Relaxed structures from a DFT study of Ti(NMe2)4 adsorbed on Si(100)-(2×1), with one NH2 and one H on each dimer, and every NH2 on the same side of the row

They can include metastable forms and reference structures, such as a clean host or a free molecule. Learned potentials proposed many of the starting structures, and made any amorphous part.

A slab (C8H52N8Si56Ti), relaxed in r2SCAN+rVV10 with the first 32 atoms held:
125
Lattice="10.8715 0 0 0 10.8715 0 0 0 35" pbc="T T F"
H 0.806 0.806 5.006
H 6.239 0.804 5
H 1.912 1.912 5.006
H 7.35 1.914 5
H 3.524 3.524 5.006
H 8.957 3.522 5
H 4.63 4.63 5.006
H 10.068 4.632 5
H 0.804 6.239 5
H 6.242 6.242 5.006
H 7.348 7.348 5.006
H 1.914 7.35 5
H 3.522 8.957 5
H 8.959 8.959 5.006
H 4.632 10.068 5
H 10.066 10.066 5.006
Si 0 0 5.928
Si 5.436 0 5.928
Si 2.718 2.718 5.928
Si 8.154 2.718 5.928
Si 0 5.436 5.928
Si 5.436 5.436 5.928
Si 2.718 8.154 5.928
Si 8.154 8.154 5.928
Si 4.077 1.359 7.287
Si 9.513 1.359 7.287
Si 1.359 4.077 7.287
Si 6.795 4.077 7.287
Si 4.077 6.795 7.287
Si 9.513 6.795 7.287
Si 1.359 9.513 7.287
Si 6.795 9.513 7.287
Si 8.131 0.021 8.643
Si 5.449 2.698 8.644
Si 10.852 2.743 8.646
Si 8.183 5.414 8.642
Si 2.691 5.458 8.646
Si 0.023 8.124 8.64
Si 5.414 8.178 8.643
Si 2.741 10.855 8.645
Si 1.367 1.371 9.928
Si 4.062 4.072 9.928
Si 6.802 6.797 9.913
Si 9.511 9.501 9.912
Si 6.79 1.361 10.073
Si 9.526 4.087 10.085
Si 1.351 6.789 10.088
Si 4.073 9.512 10.079
Si 5.442 5.432 11.215
Si 8.162 8.146 11.245
Si 0.014 10.852 11.213
Si 2.707 2.729 11.281
Si 8.162 2.717 11.457
Si 0.012 5.431 11.515
Si 2.717 8.145 11.473
Si 5.437 10.869 11.473
Si 9.601 1.278 12.67
Si 4.008 1.416 12.736
Si 6.735 4.151 12.697
Si 4.168 6.724 12.698
Si 6.878 9.452 12.719
Si 1.293 9.585 12.722
Si 1.442 4.022 12.81
Si 9.439 6.865 12.754
Si 2.196 0.515 13.942
Si 4.962 3.212 13.918
Si 7.615 5.946 13.934
Si 5.939 7.677 13.946
Si 10.358 8.684 13.941
Si 8.666 10.407 13.946
Si 0.447 2.219 13.969
Si 3.298 4.955 13.993
H 2.571 0.107 15.338
H 5.386 2.851 15.312
H 7.916 5.556 15.344
H 10.741 8.354 15.351
N 10.613 2.601 15.496
N 8.354 0.084 15.582
H 7.754 0.899 15.645
N 3.187 5.506 15.636
N 5.609 8.159 15.592
H 5.116 9.037 15.701
H 10.194 5.243 15.799
H 2.689 6.369 15.812
H 10.075 1.868 15.943
H 5.142 7.451 16.148
H 0.159 3.228 16.174
H 7.992 10.246 16.21
H 3.02 4.857 16.402
H 0.559 6.305 16.488
C 10.522 5.747 16.718
H 3.62 2.463 16.762
H 1.861 2.36 16.947
H 9.738 6.473 16.983
H 9.039 3.655 17.36
C 2.796 2.475 17.492
H 3.366 8.043 17.633
N 10.759 4.797 17.791
H 2.926 1.586 18.13
H 0.979 8.418 18.081
C 9.529 4.153 18.207
N 2.795 3.687 18.276
H 4.15 6.585 18.264
H 4.889 3.986 18.419
C 3.409 7.353 18.491
H 8.811 4.884 18.609
N 2.119 6.763 18.748
Ti 1.485 4.961 18.85
H 9.724 3.409 18.98
C 1.093 7.765 18.959
C 4.008 3.833 19.059
H 0.121 7.296 19.145
H 3.768 7.937 19.351
H 4.193 2.946 19.683
H 3.937 4.696 19.732
H 1.324 8.406 19.823
H 1.178 2.459 20.23
N 1.017 4.509 20.653
C 0.936 3.125 21.062
H 10.797 2.868 21.416
H 0.809 6.45 21.417
C 0.727 5.412 21.741
H 1.633 2.903 21.885
H 10.583 5.257 22.134
H 1.424 5.267 22.581

A slab (C8H52N8Si56Ti), relaxed in r2SCAN+rVV10 with the first 32 atoms held:
125
Lattice="10.8715 0 0 0 10.8715 0 0 0 35" pbc="T T F"
H 0.806 0.806 5.006
H 6.239 0.804 5
H 1.912 1.912 5.006
H 7.35 1.914 5
H 3.524 3.524 5.006
H 8.957 3.522 5
H 4.63 4.63 5.006
H 10.068 4.632 5
H 0.804 6.239 5
H 6.242 6.242 5.006
H 7.348 7.348 5.006
H 1.914 7.35 5
H 3.522 8.957 5
H 8.959 8.959 5.006
H 4.632 10.068 5
H 10.066 10.066 5.006
Si 0 0 5.928
Si 5.436 0 5.928
Si 2.718 2.718 5.928
Si 8.154 2.718 5.928
Si 0 5.436 5.928
Si 5.436 5.436 5.928
Si 2.718 8.154 5.928
Si 8.154 8.154 5.928
Si 4.077 1.359 7.287
Si 9.513 1.359 7.287
Si 1.359 4.077 7.287
Si 6.795 4.077 7.287
Si 4.077 6.795 7.287
Si 9.513 6.795 7.287
Si 1.359 9.513 7.287
Si 6.795 9.513 7.287
Si 8.128 0.027 8.64
Si 5.456 2.701 8.645
Si 10.849 2.742 8.645
Si 8.175 5.413 8.646
Si 2.697 5.455 8.645
Si 0.027 8.129 8.642
Si 5.413 8.176 8.644
Si 2.74 10.849 8.645
Si 1.361 1.363 9.922
Si 4.078 4.08 9.931
Si 6.79 6.792 9.923
Si 9.514 9.516 9.905
Si 6.796 1.367 10.079
Si 9.515 4.079 10.085
Si 1.362 6.79 10.081
Si 4.074 9.508 10.082
Si 2.724 2.713 11.249
Si 8.167 8.151 11.22
Si 10.87 10.868 11.227
Si 5.431 5.443 11.258
Si 8.159 2.719 11.486
Si 0.011 5.429 11.487
Si 2.727 8.134 11.483
Si 5.443 10.869 11.468
Si 9.6 1.289 12.725
Si 4.009 1.411 12.729
Si 1.446 4.003 12.743
Si 6.73 4.154 12.735
Si 9.446 6.87 12.718
Si 6.894 9.453 12.695
Si 1.282 9.572 12.698
Si 4.154 6.724 12.769
Si 2.198 0.483 13.915
Si 4.937 3.212 13.934
Si 7.649 5.962 13.936
Si 10.362 8.666 13.933
Si 0.496 2.229 13.974
Si 3.23 4.913 14.007
Si 5.969 7.697 13.954
Si 8.666 10.389 13.962
H 2.564 0.023 15.29
H 5.309 2.858 15.341
H 8.043 5.622 15.337
H 10.749 8.287 15.331
N 10.849 2.765 15.538
N 8.318 0.019 15.6
N 5.725 8.275 15.586
H 7.777 0.874 15.676
N 2.795 5.171 15.677
H 5.164 9.114 15.673
H 2.266 5.998 15.917
H 0.612 3.367 16.048
H 5.043 0.687 16.154
H 10.417 2.085 16.151
H 7.867 10.181 16.168
H 2.995 2.194 16.272
H 5.407 7.6 16.269
H 3.473 4.961 16.402
H 8.058 2.983 16.657
H 6.664 4.057 16.8
C 5.029 0.678 17.257
C 7.555 3.696 17.329
C 3.063 2.053 17.361
H 8.233 4.554 17.45
H 6.056 0.571 17.613
H 2.446 1.176 17.609
H 4.466 10.654 17.566
N 4.43 1.877 17.794
H 2.615 2.931 17.831
H 4.461 6.774 17.838
H 6.079 6.033 17.919
C 5.144 6.174 18.465
N 7.197 3.104 18.599
H 8.819 1.767 18.728
N 4.545 4.909 18.811
H 2.521 5.541 18.812
Ti 5.326 3.134 18.922
C 8.327 2.562 19.309
H 5.362 6.786 19.354
H 9.085 3.334 19.509
C 3.273 5.096 19.482
H 2.875 4.143 19.84
H 4.217 0.592 20.313
H 8.005 2.14 20.261
H 3.368 5.762 20.354
N 5.088 2.45 20.684
C 4.504 1.22 21.157
H 5.911 4.257 21.371
H 5.209 0.655 21.785
H 3.608 1.405 21.769
C 5.476 3.333 21.764
H 6.227 2.865 22.418
H 4.618 3.609 22.396

A slab (C8H52N8Si56Ti), relaxed in r2SCAN+rVV10 with the first 32 atoms held:
125
Lattice="10.8715 0 0 0 10.8715 0 0 0 35" pbc="T T F"
H 0.806 0.806 5.006
H 6.239 0.804 5
H 1.912 1.912 5.006
H 7.35 1.914 5
H 3.524 3.524 5.006
H 8.957 3.522 5
H 4.63 4.63 5.006
H 10.068 4.632 5
H 0.804 6.239 5
H 6.242 6.242 5.006
H 7.348 7.348 5.006
H 1.914 7.35 5
H 3.522 8.957 5
H 8.959 8.959 5.006
H 4.632 10.068 5
H 10.066 10.066 5.006
Si 0 0 5.928
Si 5.436 0 5.928
Si 2.718 2.718 5.928
Si 8.154 2.718 5.928
Si 0 5.436 5.928
Si 5.436 5.436 5.928
Si 2.718 8.154 5.928
Si 8.154 8.154 5.928
Si 4.077 1.359 7.287
Si 9.513 1.359 7.287
Si 1.359 4.077 7.287
Si 6.795 4.077 7.287
Si 4.077 6.795 7.287
Si 9.513 6.795 7.287
Si 1.359 9.513 7.287
Si 6.795 9.513 7.287
Si 8.131 0.021 8.643
Si 5.45 2.698 8.644
Si 10.852 2.743 8.646
Si 8.183 5.414 8.642
Si 2.691 5.458 8.646
Si 0.023 8.124 8.64
Si 5.414 8.178 8.643
Si 2.741 10.855 8.645
Si 1.367 1.371 9.928
Si 4.062 4.072 9.928
Si 6.803 6.798 9.913
Si 9.512 9.502 9.912
Si 6.79 1.361 10.073
Si 9.526 4.087 10.085
Si 1.351 6.789 10.088
Si 4.074 9.513 10.079
Si 5.443 5.432 11.214
Si 8.162 8.146 11.245
Si 0.015 10.852 11.213
Si 2.707 2.729 11.281
Si 8.162 2.717 11.457
Si 0.012 5.431 11.515
Si 2.717 8.146 11.473
Si 5.438 10.869 11.473
Si 9.601 1.278 12.671
Si 4.008 1.417 12.736
Si 6.735 4.151 12.697
Si 4.169 6.725 12.697
Si 6.88 9.452 12.718
Si 1.294 9.585 12.722
Si 1.443 4.022 12.81
Si 9.44 6.865 12.754
Si 2.197 0.515 13.943
Si 4.963 3.212 13.918
Si 7.615 5.947 13.934
Si 5.939 7.677 13.945
Si 10.359 8.684 13.94
Si 8.667 10.406 13.946
Si 0.449 2.219 13.97
Si 3.299 4.956 13.992
H 2.572 0.107 15.339
H 5.387 2.851 15.312
H 7.916 5.557 15.344
H 10.741 8.354 15.351
N 10.619 2.602 15.498
N 8.354 0.081 15.582
H 7.756 0.897 15.647
N 3.188 5.508 15.634
N 5.61 8.162 15.591
H 5.115 9.039 15.699
H 10.189 5.238 15.804
H 2.691 6.372 15.81
H 10.083 1.868 15.948
H 5.144 7.454 16.148
H 0.166 3.229 16.175
H 7.992 10.243 16.209
H 3.024 4.861 16.402
H 0.556 6.305 16.48
C 10.522 5.747 16.719
H 3.624 2.469 16.77
H 1.866 2.367 16.963
H 9.738 6.472 16.985
H 9.051 3.648 17.373
C 2.804 2.487 17.504
H 3.357 8.068 17.613
N 10.768 4.801 17.794
H 2.938 1.603 18.148
H 0.965 8.424 18.063
C 9.541 4.152 18.217
H 4.152 6.615 18.243
N 2.806 3.706 18.277
H 4.901 4.009 18.406
C 3.408 7.379 18.471
H 8.821 4.882 18.619
N 2.123 6.782 18.735
Ti 1.495 4.979 18.85
C 1.09 7.778 18.945
H 9.743 3.412 18.993
C 4.024 3.86 19.053
H 0.123 7.303 19.141
H 3.768 7.967 19.329
H 4.214 2.98 19.684
H 3.955 4.73 19.717
H 1.322 8.427 19.803
H 1.169 2.49 20.237
N 1.038 4.543 20.659
C 0.95 3.159 21.072
H 10.815 2.914 21.444
H 0.866 6.488 21.421
C 0.779 5.451 21.749
H 1.659 2.931 21.882
H 10.64 5.309 22.162
H 1.489 5.301 22.577

A slab (C8H52N8Si56Ti), relaxed in r2SCAN+rVV10 with the first 32 atoms held:
125
Lattice="10.8715 0 0 0 10.8715 0 0 0 35" pbc="T T F"
H 0.806 0.806 5.006
H 6.239 0.804 5
H 1.912 1.912 5.006
H 7.35 1.914 5
H 3.524 3.524 5.006
H 8.957 3.522 5
H 4.63 4.63 5.006
H 10.068 4.632 5
H 0.804 6.239 5
H 6.242 6.242 5.006
H 7.348 7.348 5.006
H 1.914 7.35 5
H 3.522 8.957 5
H 8.959 8.959 5.006
H 4.632 10.068 5
H 10.066 10.066 5.006
Si 0 0 5.928
Si 5.436 0 5.928
Si 2.718 2.718 5.928
Si 8.154 2.718 5.928
Si 0 5.436 5.928
Si 5.436 5.436 5.928
Si 2.718 8.154 5.928
Si 8.154 8.154 5.928
Si 4.077 1.359 7.287
Si 9.513 1.359 7.287
Si 1.359 4.077 7.287
Si 6.795 4.077 7.287
Si 4.077 6.795 7.287
Si 9.513 6.795 7.287
Si 1.359 9.513 7.287
Si 6.795 9.513 7.287
Si 8.133 0.02 8.644
Si 5.458 2.697 8.644
Si 10.849 2.741 8.643
Si 8.174 5.414 8.645
Si 2.693 5.461 8.642
Si 0.025 8.131 8.644
Si 5.414 8.176 8.644
Si 2.742 10.847 8.644
Si 1.36 1.359 9.917
Si 4.075 4.083 9.917
Si 6.792 6.795 9.925
Si 9.516 9.511 9.923
Si 6.795 1.355 10.077
Si 9.513 4.078 10.08
Si 1.361 6.797 10.085
Si 4.077 9.508 10.083
Si 2.722 2.717 11.229
Si 5.427 5.441 11.243
Si 8.162 8.146 11.241
Si 0.007 10.87 11.239
Si 8.161 2.707 11.472
Si 0.008 5.43 11.48
Si 2.728 8.144 11.491
Si 5.445 10.859 11.477
Si 9.604 1.296 12.728
Si 4.011 1.426 12.708
Si 1.454 4.013 12.723
Si 6.722 4.138 12.704
Si 9.448 6.857 12.731
Si 6.893 9.446 12.729
Si 1.294 9.582 12.727
Si 4.167 6.732 12.761
Si 2.212 0.519 13.924
Si 4.935 3.214 13.926
Si 7.646 5.918 13.926
Si 10.367 8.662 13.936
Si 0.522 2.241 13.965
Si 3.242 4.934 13.981
Si 5.982 7.667 13.98
Si 8.681 10.39 13.972
H 2.611 0.181 15.325
H 5.319 2.831 15.324
H 7.994 5.493 15.317
H 10.751 8.298 15.335
N 8.383 0.012 15.62
N 0.225 2.729 15.612
N 2.934 5.341 15.648
N 5.742 8.172 15.631
H 7.851 0.865 15.74
H 10.621 3.614 15.736
H 2.343 6.144 15.827
H 5.23 9.036 15.761
H 10.461 5.975 16.013
H 2.938 8.157 16.103
H 10.662 2.034 16.208
H 2.599 4.571 16.216
H 8.002 10.168 16.229
H 5.364 7.477 16.263
H 8.637 7.752 16.347
H 1.559 9.16 16.549
C 2.499 8.745 16.926
C 10.461 5.899 17.115
H 3.178 9.594 17.111
H 9.739 5.11 17.384
H 0.58 5.567 17.436
C 8.772 7.575 17.426
H 1.038 0.066 17.723
H 8.03 6.812 17.708
N 10.115 7.153 17.742
H 10.239 0.631 17.892
H 3.891 6.617 17.892
H 8.529 8.5 17.953
N 2.279 7.96 18.117
C 0.231 0.223 18.441
C 3.485 7.342 18.614
Ti 0.509 8.075 18.847
H 4.271 8.089 18.812
N 10.747 9.868 19.114
H 0.564 0.993 19.153
H 3.281 6.809 19.544
H 8.792 10.486 19.631
H 10.137 5.49 20.087
C 9.707 10.088 20.098
N 0.506 7.116 20.491
H 9.445 9.156 20.603
C 10.69 5.925 20.919
H 10.02 10.814 20.864
H 1.746 8.66 21.196
H 0.521 5.169 21.301
C 1.253 7.751 21.557
H 9.976 6.138 21.731
H 2.035 7.087 21.955
H 0.603 8.037 22.398
